Relaxed structures from a DFT study of these cases:
- a Si dangling bond (backed by three C) with added F near the interface of SiO2 on the polar faces of 4H-SiC (model 2)
- a Si dangling bond (backed by three C) near the interface of SiO2 on the polar faces of 4H-SiC (model 2)

They can include metastable forms and reference structures, such as a clean host or a free molecule. Learned potentials proposed many of the starting structures, and made any amorphous part.

A periodic cell (C91FH8O62Si119, net moment 1 μB), relaxed in HSE06:
281
Lattice="11.0972 0 0 -0.4268 11.089 0 -0.5752 0.4311 25.8088" pbc="T T T"
C 9.684 1.335 0.642
C 7.068 10.181 0.645
C 1.589 0.634 0.664
C 3.69 2.873 0.703
C 8.822 4.267 0.73
C 5.822 5.072 0.7
C 2.799 5.8 0.712
C 4.975 7.99 0.733
C 1.967 8.741 0.747
C 10.096 9.482 0.748
C 4.125 10.995 0.66
C 6.687 2.073 0.771
C 0.704 3.568 0.809
C -0.182 6.507 0.756
C 7.954 7.253 0.755
Si 6.255 0.359 1.345
Si 3.268 1.138 1.333
Si 0.284 1.83 1.34
Si 8.396 2.551 1.343
Si 5.402 3.318 1.325
Si 7.547 5.527 1.343
Si 4.515 6.292 1.342
Si 9.652 7.755 1.341
Si 3.701 9.238 1.262
Si 0.711 9.999 1.302
Si 8.795 10.714 1.254
Si 2.405 4.076 1.381
Si 10.509 4.785 1.399
Si 1.53 7.022 1.353
Si 6.668 8.467 1.356
C 8.762 10.737 3.146
C 6.247 0.363 3.232
C 3.263 1.114 3.227
C 0.27 1.833 3.235
C 8.389 2.577 3.236
C 5.396 3.331 3.224
C 7.527 5.528 3.239
C 4.529 6.278 3.237
C 1.55 7.014 3.228
C 9.654 7.75 3.222
C 6.679 8.491 3.244
C 3.723 9.264 3.154
C 0.699 9.991 3.19
C 2.406 4.062 3.262
C 10.512 4.796 3.279
Si 2.027 8.76 3.747
Si 10.043 9.514 3.74
Si -0.156 6.53 3.849
Si 4.965 8.011 3.845
Si 4.115 10.968 3.849
Si 1.553 0.607 3.864
Si 9.656 1.343 3.85
Si 6.676 2.092 3.856
Si 3.692 2.833 3.874
Si 0.699 3.558 3.888
Si 8.8 4.297 3.881
Si 5.815 5.047 3.865
Si 2.828 5.785 3.876
Si 7.954 7.255 3.863
Si 7.094 10.222 3.851
C 2.07 8.732 5.583
C 9.998 9.516 5.575
C 9.658 1.352 5.741
C 6.669 2.098 5.746
C 4.965 8 5.736
C 7.095 10.228 5.739
C 4.113 10.966 5.74
C 1.547 0.602 5.757
C 3.684 2.822 5.766
C 0.695 3.57 5.776
C 8.809 4.306 5.765
C 5.812 5.038 5.753
C 2.828 5.771 5.761
C -0.142 6.557 5.775
C 7.953 7.248 5.75
Si 0.293 8.348 5.994
Si 3.249 7.501 6.349
Si 8.379 8.985 6.339
Si 7.953 0.871 6.371
Si 4.968 1.594 6.394
Si 1.975 2.324 6.405
Si 10.083 3.067 6.403
Si 7.096 3.816 6.399
Si 4.108 4.547 6.403
Si 1.13 5.296 6.419
Si 9.242 6.029 6.394
Si 6.24 6.761 6.372
Si 5.387 9.73 6.364
Si 2.415 10.448 6.38
Si 10.49 11.192 6.38
F 0.553 9.42 7.205
C 3.214 7.5 8.248
C 8.404 8.978 8.239
C 7.952 0.879 8.256
C 4.968 1.593 8.297
C 1.976 2.317 8.305
C 10.082 3.063 8.306
C 7.088 3.811 8.301
C 4.101 4.549 8.303
C 1.121 5.262 8.319
C 9.248 5.988 8.275
C 6.24 6.757 8.26
C 5.393 9.719 8.251
C 2.432 10.45 8.314
C 10.475 11.204 8.318
Si 7.978 7.235 8.84
Si 4.929 7.983 8.843
C 0.248 8.16 8.821
Si 7.112 10.237 8.828
Si 1.541 0.588 8.927
Si 9.646 1.348 8.942
Si 6.672 2.087 8.927
Si 3.682 2.82 8.931
Si 0.695 3.538 8.944
Si 8.797 4.283 8.934
Si 5.807 5.044 8.93
Si 2.821 5.783 8.941
Si 4.127 10.95 8.919
Si -0.175 6.423 9.013
Si 2.005 8.729 9.022
Si 10.053 9.478 9.018
C 7.986 7.223 10.689
C 4.922 7.966 10.7
C 7.109 10.244 10.678
C 1.536 0.595 10.829
C 9.646 1.342 10.846
C 6.679 2.083 10.832
C 3.683 2.821 10.825
C 0.691 3.551 10.843
C 8.796 4.289 10.837
C 5.804 5.038 10.835
C 4.128 10.944 10.81
C 2.822 5.785 10.853
C -0.161 6.477 10.914
C 2.014 8.74 10.894
C 10.055 9.479 10.896
Si 6.671 8.479 11.114
Si 6.271 0.337 11.417
Si 3.258 1.083 11.431
Si 7.518 5.552 11.428
Si 0.255 1.834 11.486
Si 8.381 2.57 11.501
Si 5.392 3.301 11.476
Si 2.4 4.052 11.479
Si 10.496 4.764 11.505
Si 4.533 6.281 11.48
Si 1.556 7.026 11.524
Si 9.631 7.727 11.468
Si 3.729 9.21 11.456
Si 0.7 9.958 11.48
Si 8.765 10.7 11.456
C 6.666 8.469 12.84
C 6.298 0.305 13.326
C 3.267 1.071 13.312
C 7.501 5.586 13.325
C 8.748 10.658 13.345
C 0.24 1.848 13.41
C 8.394 2.572 13.44
C 5.4 3.277 13.398
C 2.404 4.058 13.381
C 10.486 4.791 13.386
C 1.551 7.07 13.438
C 9.599 7.729 13.395
C 3.767 9.2 13.352
C 0.701 9.955 13.368
C 4.542 6.292 13.464
Si 7.036 9.961 13.848
Si 1.544 0.605 13.937
Si 7.77 7.418 13.862
Si 5.207 8.054 13.884
Si 10.066 9.448 13.906
Si 4.164 10.94 13.864
Si 9.642 1.257 14.03
Si 6.696 2.014 13.999
Si 3.669 2.783 13.961
Si 0.678 3.589 14.021
Si 8.767 4.357 13.987
Si 5.833 5.03 13.964
Si -0.184 6.528 13.991
Si 2.054 8.82 14.044
Si 2.799 5.798 14.056
C 6.675 8.486 15.154
H 1.525 0.617 15.403
O 9.973 9.433 15.537
O 4.255 10.898 15.492
O 6.76 1.885 15.629
O 3.59 2.656 15.585
O 8.601 4.521 15.623
O 6.001 5.033 15.599
O -0.052 6.395 15.625
O 9.728 0.919 15.66
O 0.697 3.855 15.663
O 2.507 5.738 15.697
O 2.243 9.217 15.677
H 6.691 8.496 16.238
Si 1.016 5.348 16.28
Si 7.302 4.825 16.547
Si 3.185 10.265 16.522
Si 9.596 10.638 16.517
Si 3.568 2.022 17.06
O 2.925 0.514 17.169
Si 6.583 2.123 17.215
O 7.514 6.084 17.511
O 8.327 10.227 17.457
O -0.251 10.813 17.515
O 5.059 1.901 17.641
O 7.024 3.624 17.563
O 4.055 9.542 17.663
O 0.845 5.466 17.877
O 2.772 3.076 17.998
O 7.505 1.238 18.162
O 5.802 7.725 18.488
Si 7.924 11.118 18.756
O 0.745 1.832 18.898
Si 6.917 6.641 18.896
Si 4.501 8.587 18.861
Si 0.163 0.376 18.982
O 3.29 7.568 19.09
Si 1.94 2.775 19.35
O 9.723 0.479 19.478
Si 0.567 5.403 19.472
O 8.128 7.44 19.571
O 6.359 5.501 19.931
O 10.134 5.759 19.888
O -0.489 8.346 19.942
O 7.062 10.402 19.903
O 1.123 3.996 19.994
O 0.658 10.648 20.031
O 3.803 5.267 20.305
Si 9.518 7.205 20.315
O 4.764 9.365 20.258
O 5.332 0.828 20.376
O 2.944 2.115 20.417
O 1.429 6.442 20.351
Si 3.006 6.663 20.38
Si 5.704 10.578 20.754
Si 5.241 4.855 20.917
Si 0.189 9.427 20.947
Si 4.367 1.874 21.122
O 5.231 3.249 21.096
O 3.497 7.411 21.718
O 1.393 8.865 21.84
O 9.169 7.435 21.887
O 10.123 9.883 21.982
O 6.038 10.621 22.341
O 5.382 5.441 22.427
O 3.999 1.218 22.56
Si 2.701 8.43 22.664
Si 9.335 8.755 22.814
O 3.536 9.736 23.105
O 7.994 9.384 23.412
Si 7 10.639 23.634
Si 3.096 11.201 23.624
O 8.159 0.988 23.772
Si 5.505 4.711 23.855
O 1.483 11.085 23.86
O 4.586 3.379 24.049
O 7.017 4.199 23.969
O 2.443 7.636 24.043
O -0.414 1.17 24.076
O 1.9 2.514 24.127
O 2.715 4.944 24.062
O 10.222 8.295 24.085
O 9.356 3.381 24.193
O 0.457 6.02 24.229
O 8.963 6.007 24.207
Si 1.096 1.183 24.617
Si 9.289 1.813 24.588
Si 3.078 3.478 24.664
Si 8.389 4.583 24.695
Si 1.997 6.228 24.687
Si 10.259 6.82 24.74
O 4.142 0.579 25.048
O 6.231 10.39 25.037
O 5.226 5.765 25.071
H 4.452 8.383 25.45
H 6.104 2.457 25.488
H 0.125 4.024 25.524
H 7.343 7.697 25.469
H 1.355 9.149 25.463
H 9.545 9.86 25.467

A periodic cell (C91FH8O62Si119, charge -1), relaxed in HSE06:
281
Lattice="11.0972 0 0 -0.4268 11.089 0 -0.5752 0.4311 25.8088" pbc="T T T"
C 1.588 0.62 0.683
C 9.678 1.317 0.656
C 3.689 2.869 0.707
C 8.817 4.257 0.737
C 5.819 5.068 0.709
C 2.794 5.797 0.727
C 7.072 10.172 0.67
C 4.122 10.98 0.682
C 6.683 2.063 0.776
C 0.702 3.562 0.807
C -0.186 6.502 0.773
C 7.955 7.249 0.774
C 4.965 7.991 0.762
C 1.961 8.735 0.778
C 10.099 9.472 0.777
Si 3.271 1.132 1.341
Si 0.279 1.826 1.347
Si 5.401 3.312 1.335
Si 3.685 9.227 1.315
Si 8.803 10.696 1.299
Si 6.253 0.349 1.361
Si 8.393 2.539 1.355
Si 2.401 4.07 1.391
Si 10.506 4.777 1.412
Si 7.546 5.522 1.355
Si 4.511 6.287 1.36
Si 1.524 7.019 1.387
Si 9.652 7.75 1.378
Si 6.664 8.46 1.379
Si 0.707 9.986 1.353
C 6.246 0.35 3.242
C 3.273 1.111 3.221
C 0.264 1.833 3.228
C 8.387 2.562 3.241
C 5.398 3.326 3.228
C 7.526 5.52 3.245
C 4.528 6.27 3.249
C 3.694 9.247 3.21
C 0.698 9.985 3.24
C 8.781 10.71 3.196
C 2.405 4.055 3.267
C 10.508 4.789 3.28
C 1.543 7.005 3.255
C 9.657 7.74 3.251
C 6.674 8.483 3.26
Si 10.068 9.478 3.843
Si 1.559 0.625 3.86
Si 9.66 1.331 3.869
Si 6.675 2.082 3.865
Si 3.694 2.828 3.879
Si 0.692 3.554 3.892
Si 8.802 4.286 3.886
Si 5.816 5.041 3.873
Si 2.824 5.779 3.89
Si -0.159 6.521 3.897
Si 7.956 7.248 3.88
Si 4.96 8.004 3.866
Si 1.988 8.739 3.851
Si 7.096 10.213 3.871
Si 4.109 10.958 3.871
C 1.572 0.69 5.704
C 9.662 1.344 5.749
C 4.971 7.991 5.749
C 2.034 8.689 5.693
C 10.01 9.463 5.685
C 6.667 2.09 5.751
C 3.699 2.831 5.768
C 0.692 3.572 5.777
C 8.801 4.29 5.767
C 5.815 5.035 5.758
C 2.831 5.759 5.768
C -0.153 6.519 5.769
C 7.95 7.237 5.758
C 7.085 10.224 5.751
C 4.105 10.962 5.751
Si 7.959 0.867 6.372
Si 4.966 1.586 6.396
Si 1.984 2.35 6.389
Si 10.084 3.059 6.401
Si 7.095 3.808 6.398
Si 4.114 4.546 6.402
Si 1.117 5.293 6.409
Si 9.249 6.014 6.385
Si 6.245 6.755 6.375
Si 3.258 7.488 6.362
Si 0.273 8.274 6.393
Si 8.365 8.979 6.352
Si 5.376 9.73 6.369
Si 2.376 10.459 6.397
Si -0.567 11.185 6.396
F 0.69 9.971 7.041
C 8.382 8.981 8.244
C 10.883 0.163 8.342
C 7.947 0.886 8.26
C 4.974 1.601 8.3
C 1.98 2.334 8.299
C 10.082 3.076 8.306
C 7.092 3.816 8.301
C 4.108 4.55 8.304
C 1.126 5.272 8.313
C 9.248 5.997 8.27
C 6.242 6.755 8.262
C 3.235 7.49 8.252
C 0.25 8.172 8.336
C 5.395 9.721 8.257
C 2.469 10.484 8.34
Si 7.977 7.238 8.831
Si 4.933 7.982 8.836
Si 7.111 10.241 8.822
Si 1.545 0.61 8.931
Si 9.634 1.37 8.948
Si 6.674 2.095 8.922
Si 3.685 2.825 8.924
Si 0.698 3.554 8.931
Si 8.802 4.298 8.924
Si 5.81 5.046 8.924
Si 2.826 5.783 8.929
Si 1.978 8.731 8.916
Si 10.078 9.469 8.914
Si 4.146 10.959 8.928
Si -0.159 6.487 8.951
C 7.984 7.227 10.682
C 4.924 7.97 10.694
C 7.113 10.25 10.673
C 1.541 0.612 10.831
C 9.645 1.355 10.849
C 6.682 2.09 10.832
C 3.686 2.827 10.823
C 0.693 3.563 10.835
C 8.798 4.299 10.83
C 5.806 5.042 10.833
C 2.825 5.788 10.846
C 1.986 8.737 10.813
C 10.08 9.465 10.814
C 4.138 10.953 10.817
C -0.154 6.507 10.853
Si 6.672 8.485 11.1
Si 6.28 0.342 11.414
Si 3.264 1.091 11.425
Si 7.52 5.559 11.418
Si 9.637 7.736 11.427
Si 3.71 9.211 11.41
Si 0.701 9.961 11.434
Si 8.785 10.694 11.409
Si 0.257 1.847 11.475
Si 8.383 2.58 11.496
Si 5.394 3.307 11.47
Si 2.402 4.059 11.468
Si 10.503 4.791 11.466
Si 4.534 6.286 11.468
Si 1.554 7.036 11.483
C 6.666 8.474 12.826
C 6.306 0.309 13.323
C 3.271 1.077 13.309
C 7.503 5.592 13.319
C 3.757 9.203 13.318
C 0.703 9.958 13.334
C 8.763 10.657 13.31
C 0.243 1.857 13.402
C 8.397 2.58 13.437
C 5.402 3.283 13.397
C 2.407 4.063 13.374
C 10.49 4.808 13.358
C 1.552 7.077 13.407
C 9.602 7.738 13.364
C 4.544 6.297 13.456
Si 7.773 7.424 13.841
Si 7.045 9.965 13.827
Si 4.166 10.939 13.843
Si 1.545 0.607 13.915
Si 5.204 8.062 13.862
Si 10.072 9.452 13.879
Si 9.646 1.259 14.006
Si 6.7 2.019 13.991
Si 3.671 2.788 13.955
Si 0.678 3.601 14.001
Si 8.773 4.367 13.972
Si 5.835 5.037 13.956
Si 2.798 5.807 14.034
Si -0.182 6.541 13.961
Si 2.051 8.824 14.014
C 6.679 8.495 15.137
H 1.518 0.601 15.382
O 9.978 9.435 15.514
O 4.26 10.881 15.474
O 9.718 0.912 15.64
O 6.761 1.885 15.624
O 3.593 2.659 15.583
O 0.688 3.87 15.646
O 8.609 4.53 15.613
O 6.005 5.04 15.595
O -0.055 6.413 15.6
O 2.501 5.753 15.679
O 2.239 9.213 15.654
H 6.694 8.505 16.222
Si 1.009 5.364 16.256
Si 7.308 4.827 16.536
Si 3.185 10.253 16.5
Si 9.593 10.635 16.496
Si 3.573 2.013 17.05
O 2.932 0.504 17.154
Si 6.587 2.123 17.206
O 8.327 10.225 17.445
O 7.517 6.078 17.514
O -0.257 10.811 17.503
O 5.064 1.894 17.636
O 7.029 3.623 17.552
O 4.047 9.528 17.649
O 0.837 5.475 17.857
O 2.776 3.058 17.997
O 7.51 1.239 18.156
O 5.8 7.718 18.485
Si 7.922 11.113 18.746
O 0.748 1.816 18.903
Si 6.911 6.631 18.896
Si 4.499 8.583 18.853
Si 0.161 0.361 18.975
O 3.292 7.561 19.087
Si 1.942 2.764 19.347
O 9.722 0.467 19.472
Si 0.564 5.401 19.451
O 8.119 7.428 19.581
O 6.349 5.493 19.931
O 10.13 5.75 19.875
O -0.498 8.335 19.937
O 7.056 10.403 19.895
O 1.12 3.993 19.969
O 0.652 10.629 20.024
O 4.763 9.363 20.249
O 3.797 5.26 20.307
O 1.425 6.437 20.335
Si 9.514 7.192 20.316
O 5.327 0.824 20.387
O 2.939 2.112 20.426
Si 3.001 6.657 20.377
Si 5.703 10.573 20.759
Si 5.233 4.849 20.925
Si 0.18 9.413 20.947
Si 4.361 1.867 21.138
O 5.224 3.244 21.103
O 3.487 7.405 21.715
O 1.381 8.846 21.84
O 9.176 7.417 21.889
O 10.114 9.867 21.98
O 6.039 10.611 22.344
O 5.375 5.437 22.431
O 3.993 1.208 22.572
Si 2.692 8.419 22.669
Si 9.332 8.739 22.821
O 3.527 9.73 23.088
O 7.983 9.363 23.4
Si 7.003 10.627 23.644
Si 3.089 11.187 23.638
O 8.167 0.973 23.765
Si 5.5 4.709 23.865
O 1.477 11.073 23.869
O 4.577 3.379 24.047
O 7.014 4.203 23.968
O 2.445 7.628 24.047
O -0.414 1.163 24.089
O 1.904 2.496 24.14
O 2.7 4.938 24.071
O 10.215 8.288 24.093
O 9.343 3.364 24.203
O 0.453 6.027 24.239
O 8.966 5.996 24.217
Si 1.093 1.168 24.641
Si 9.285 1.796 24.606
Si 3.072 3.474 24.677
Si 8.385 4.574 24.709
Si 1.992 6.225 24.707
Si 10.254 6.817 24.763
O 4.148 0.53 25.061
O 5.218 5.762 25.077
O 6.254 10.38 25.053
H 6.101 2.445 25.493
H 0.126 4.022 25.522
H 7.352 7.701 25.488
H 4.429 8.401 25.478
H 1.35 9.153 25.494
H 9.555 9.857 25.496
